Relaxed surfaces of NbMnN (P4/nmm)

Miller indices refer to the conventional cell with roughly a = 3.0 Å, c = 7.5 Å. A slab's termination, or an adsorbate's site, needn't be the most stable one. Unless it was free, the lattice is the bulk crystal's, which may come from another functional.

A (001) slab (4 Mn, 4 N and 4 Nb atoms, net moment 0.9 μB), relaxed in r2SCAN:
12
Lattice="3.0859 0 0 0 3.0859 0 0 0 27.5015" pbc="T T F"
N 2.314 2.314 7.415
Nb 0.771 0.771 7.679
Mn 2.314 2.314 9.426
Mn 0.771 0.771 10.756
Nb 2.314 2.314 12.506
N 0.771 0.771 12.739
N 2.314 2.314 14.762
Nb 0.771 0.771 14.996
Mn 2.314 2.314 16.746
Mn 0.771 0.771 18.075
Nb 2.314 2.314 19.822
N 0.771 0.771 20.087

A (110) slab (20 Mn, 20 N and 20 Nb atoms), relaxed in r2SCAN:
60
Lattice="4.3642 0 0 0 14.7336 0 0 0 23.5083" pbc="T T F"
N 0 2.609 7.226
N 2.182 4.757 7.226
N 0 9.976 7.226
N 2.182 12.124 7.226
Mn 0 0.661 7.373
Mn 2.182 6.705 7.373
Mn 0 8.028 7.373
Mn 2.182 14.072 7.373
Nb 2.182 2.668 7.534
Nb 0 4.699 7.534
Nb 2.182 10.034 7.534
Nb 0 12.066 7.534
Nb 0 2.409 9.538
Nb 2.182 4.957 9.538
Nb 0 9.776 9.538
Nb 2.182 12.324 9.538
Mn 2.182 0.66 9.604
N 2.182 2.691 9.585
N 0 4.676 9.585
Mn 0 6.707 9.604
Mn 2.182 8.026 9.604
N 2.182 10.058 9.585
N 0 12.043 9.585
Mn 0 14.074 9.604
Mn 0 0.691 11.754
Nb 2.182 2.442 11.754
N 0 2.66 11.754
N 2.182 4.707 11.754
Nb 0 4.925 11.754
Mn 2.182 6.676 11.754
Mn 0 8.058 11.754
Nb 2.182 9.808 11.754
N 0 10.026 11.754
N 2.182 12.074 11.754
Nb 0 12.292 11.754
Mn 2.182 14.043 11.754
Mn 2.182 0.66 13.904
N 2.182 2.691 13.924
N 0 4.676 13.924
Mn 0 6.707 13.904
Mn 2.182 8.026 13.904
N 2.182 10.058 13.924
N 0 12.043 13.924
Mn 0 14.074 13.904
Nb 0 2.409 13.97
Nb 2.182 4.957 13.97
Nb 0 9.776 13.97
Nb 2.182 12.324 13.97
Nb 2.182 2.668 15.974
Nb 0 4.699 15.974
Nb 2.182 10.034 15.974
Nb 0 12.066 15.974
Mn 0 0.661 16.135
Mn 2.182 6.705 16.135
Mn 0 8.028 16.135
Mn 2.182 14.072 16.135
N 0 2.609 16.282
N 2.182 4.757 16.282
N 0 9.976 16.282
N 2.182 12.124 16.282
